Relaxed surfaces of Th2Si3Ge (Imm2)

Miller indices refer to the conventional cell with roughly a = 4.1 Å, b = 4.2 Å, c = 14.4 Å. A slab's termination, or an adsorbate's site, needn't be the most stable one. Unless it was free, the lattice is the bulk crystal's, which may come from another functional.

A (001) slab (1 Ge, 3 Si and 2 Th atoms), relaxed in RPBE with the first 3 atoms held:
6
Lattice="4.1487 0 0 0 4.1619 0 0 0 21.7303" pbc="T T F"
Si 2.074 0 6.657
Th 0 2.081 7.718
Si 2.074 0 8.967
Si 2.074 2.081 10.139
Th 0 0 11.352
Ge 2.074 2.081 12.535

A (001) slab with N added as an adsorbate (2 Ge, 1 N, 6 Si and 4 Th atoms), relaxed in RPBE with the first 6 atoms held:
13
Lattice="4.1487 4.1619 0 -4.1487 4.1619 0 0 0 21.7303" pbc="T T F"
Ge -2.074 2.081 6.695
Ge 2.074 2.081 6.695
Th 0 0 7.879
Th 0 4.162 7.879
Si -2.074 2.081 9.091
Si 2.074 2.081 9.091
Si -2.057 4.162 10.273
Si 2.056 4.162 10.273
Th -0.002 2.083 11.5
Th -0.002 6.241 11.5
Si -2.298 4.162 12.697
Si 2.292 4.162 12.698
N 4.144 4.162 12.805
